Relaxed surfaces of Li8TiO6 (R-3)

Miller indices refer to the conventional cell with roughly a = 5.4 Å, c = 14.9 Å. A slab's termination, or an adsorbate's site, needn't be the most stable one. Unless it was free, the lattice is the bulk crystal's, which may come from another functional.

A (0001) slab (24 Li, 18 O and 3 Ti atoms), relaxed in r2SCAN:
45
Lattice="5.3347 0 0 -2.6673 4.62 0 0 0 28.1919" pbc="T T F"
Li 3.634 0.103 7.37
Li 0.939 1.421 7.37
Li 3.429 3.096 7.37
O -0.83 1.669 7.961
O 1.637 3.066 7.961
O -0.806 4.504 7.961
Li 2.667 1.54 9.064
Ti 0 3.08 9.128
Li 0 0 9.174
O 0.784 1.66 10.293
O -1.622 3.112 10.293
O 0.838 4.469 10.293
Li 1.749 0.167 10.899
Li 4.316 1.432 10.899
Li 1.937 3.022 10.899
Li 0.737 1.621 12.321
Li -1.632 3.171 12.321
Li 0.895 4.448 12.321
O 1.813 0.158 12.928
O 4.291 1.491 12.928
O 1.898 2.971 12.928
Li 0 0 13.977
Ti 2.667 1.54 14.096
Li 0 3.08 14.215
O 3.437 0.109 15.264
O 1.043 1.589 15.264
O 3.522 2.922 15.264
Li -0.737 1.459 15.871
Li 1.772 3.252 15.871
Li -1.035 4.529 15.871
Li 3.398 0.058 17.293
Li 1.019 1.648 17.293
Li 3.585 2.913 17.293
O -0.784 1.42 17.898
O 1.829 3.231 17.898
O -1.046 4.588 17.898
Li 0 3.08 19.017
Ti 0 0 19.063
Li 2.667 1.54 19.128
O 3.698 0.014 20.231
O 0.83 1.411 20.231
O 3.474 3.196 20.231
Li -0.939 1.659 20.822
Li 1.7 2.977 20.822
Li -0.761 4.604 20.822
